Relaxed surfaces of SrSb2 (C2/m)

Miller indices refer to the conventional cell with roughly a = 12.0 Å, b = 4.3 Å, c = 8.1 Å, beta = 86.8°. A slab's termination, or an adsorbate's site, needn't be the most stable one. Unless it was free, the lattice is the bulk crystal's, which may come from another functional.

A (001) slab (8 Sb and 4 Sr atoms), relaxed in r2SCAN:
12
Lattice="4.2628 0 0 -2.1314 6.0058 0 0 0 29.2244" pbc="T T F"
Sb 2.131 1.17 7.519
Sr 2.131 4.509 8.444
Sb 0 1.836 9.392
Sb 2.131 3.465 11.614
Sr 0 0.952 12.779
Sb 0 4.313 13.417
Sb 2.131 0.794 15.807
Sr 2.131 4.155 16.445
Sb 0 1.643 17.61
Sb 2.131 3.271 19.833
Sr 0 0.598 20.781
Sb 0 3.937 21.705

A (001) slab (8 Sb and 4 Sr atoms), relaxed in r2SCAN:
12
Lattice="4.2628 0 0 -2.1314 6.0058 0 0 0 29.5326" pbc="T T F"
Sb 2.131 3.537 7.647
Sr 0 0.936 8.978
Sb 0 4.238 9.49
Sb 2.131 0.702 11.925
Sr 2.131 4.065 12.482
Sb 0 1.573 13.774
Sb 2.131 3.085 15.759
Sr 0 0.593 17.05
Sb 0 3.956 17.608
Sb 2.131 0.419 20.043
Sr 2.131 3.721 20.554
Sb 0 1.12 21.885

A (112) slab (20 Sb and 10 Sr atoms), relaxed in r2SCAN:
30
Lattice="6.3728 0 0 3.0979 11.2864 0 0 0 27.9677" pbc="T T F"
Sb 1.941 2.57 7.919
Sb 4.622 10.741 7.918
Sb 2.53 5.583 8.251
Sr 4.731 0.538 8.403
Sr 5.846 7.475 8.392
Sb 2.662 8.656 8.559
Sb 6.941 2.522 10.361
Sb 7.166 5.391 10.662
Sr 3.743 3.696 10.911
Sb 7.747 8.766 11.201
Sr 4.481 10.409 11.294
Sb 4.535 0.3 11.853
Sb 5.214 5.246 13.53
Sb 5.519 8.318 13.741
Sr 2.048 6.415 13.787
Sb 2.95 0.101 14.226
Sr 6.42 2.004 14.181
Sb 3.254 3.173 14.437
Sb 3.934 8.12 16.115
Sr 7.085 9.297 16.674
Sb 3.82 10.94 16.766
Sr 4.726 4.723 17.057
Sb 1.303 3.028 17.306
Sb 7.9 5.897 17.607
Sb 8.904 11.05 19.409
Sr 2.622 0.944 19.575
Sr 3.737 7.881 19.565
Sb 5.939 2.837 19.717
Sb 6.527 5.85 20.049
Sb 6.944 8.965 20.05

A (111) slab (16 Sb and 8 Sr atoms), relaxed in r2SCAN:
24
Lattice="6.3728 0 0 -1.8492 8.954 0 0 0 28.4951" pbc="T T F"
Sb 3.928 4.063 7.683
Sr 0.89 5.66 8.27
Sb 1.759 0.098 8.83
Sb 4.059 6.612 8.944
Sr 5.046 1.13 9.31
Sb 2.14 2.841 9.705
Sb 2.675 5.815 11.36
Sr -0.424 7.57 11.853
Sb 0.336 2.053 12.287
Sb 2.747 8.458 12.56
Sr 3.508 2.94 13.046
Sb 0.389 4.654 13.513
Sb 1.283 7.77 14.983
Sr 0.013 0.53 15.449
Sb 5.298 3.966 15.935
Sb 3.186 1.417 16.208
Sr 2.097 4.854 16.642
Sb -1.003 6.609 17.135
Sb 1.381 0.629 18.79
Sr 4.848 2.34 19.185
Sb 3.986 5.812 19.551
Sb 1.763 3.372 19.665
Sr 0.782 6.764 20.225
Sb 4.117 8.361 20.812
